Relaxed structures from a DFT study of a free-standing (100) film of 10 cation layers cut from brookite (Pbca) TiO2; indexed on a 9.2 × 5.4 × 5.1 Å cell, bare

They can include metastable forms, forms that only their symmetry keeps from distorting, and reference structures, such as a clean host or a free molecule. Many lattices were held, and may come from another functional. Learned potentials proposed many of the starting structures, and made any amorphous part.

A film (40 O and 20 Ti atoms), relaxed in r2SCAN+rVV10:
60
Lattice="5.1229 0 0 0 5.4414 0 0 0 36.5" pbc="T T F"
O 0.247 0.814 6.993
O 2.809 1.892 6.993
Ti 1.725 0.748 7.998
Ti 4.286 1.957 7.998
O 3.531 0.811 9.139
O 0.97 1.894 9.139
O 4.222 3.557 9.121
O 1.66 4.589 9.121
Ti 0.66 3.342 10.282
Ti 3.222 4.805 10.282
O 2.36 3.314 11.211
O 4.921 4.833 11.211
O 2.362 0.576 11.574
O 4.924 2.129 11.575
Ti 0.711 0.546 12.5
Ti 3.273 2.16 12.5
O 4.158 0.806 13.59
O 1.596 1.899 13.59
O 3.483 3.52 13.762
O 0.922 4.627 13.762
Ti 1.839 3.244 14.853
Ti 4.4 4.903 14.853
O 0.165 3.315 15.783
O 2.727 4.833 15.783
O 0.163 0.592 16.14
O 2.724 2.114 16.14
Ti 1.832 0.515 17.07
Ti 4.393 2.191 17.07
O 3.484 0.805 18.161
O 0.922 1.901 18.161
O 4.162 3.526 18.339
O 1.601 4.622 18.339
Ti 0.691 3.235 19.431
Ti 3.253 4.912 19.43
O 2.36 3.313 20.36
O 4.922 4.834 20.36
O 2.358 0.593 20.717
O 4.92 2.112 20.717
Ti 0.685 0.523 21.648
Ti 3.246 2.182 21.647
O 4.164 0.8 22.738
O 1.602 1.905 22.738
O 3.49 3.526 22.909
O 0.929 4.62 22.909
Ti 1.813 3.266 24
Ti 4.375 4.88 24
O 0.162 3.296 24.925
O 2.724 4.849 24.925
O 0.165 0.592 25.289
O 2.726 2.112 25.289
Ti 1.864 0.62 26.218
Ti 4.426 2.083 26.217
O 3.426 0.835 27.379
O 0.865 1.867 27.379
O 4.117 3.53 27.36
O 1.556 4.613 27.36
Ti 0.801 3.467 28.502
Ti 3.362 4.677 28.501
O 2.278 3.533 29.506
O 4.839 4.61 29.507
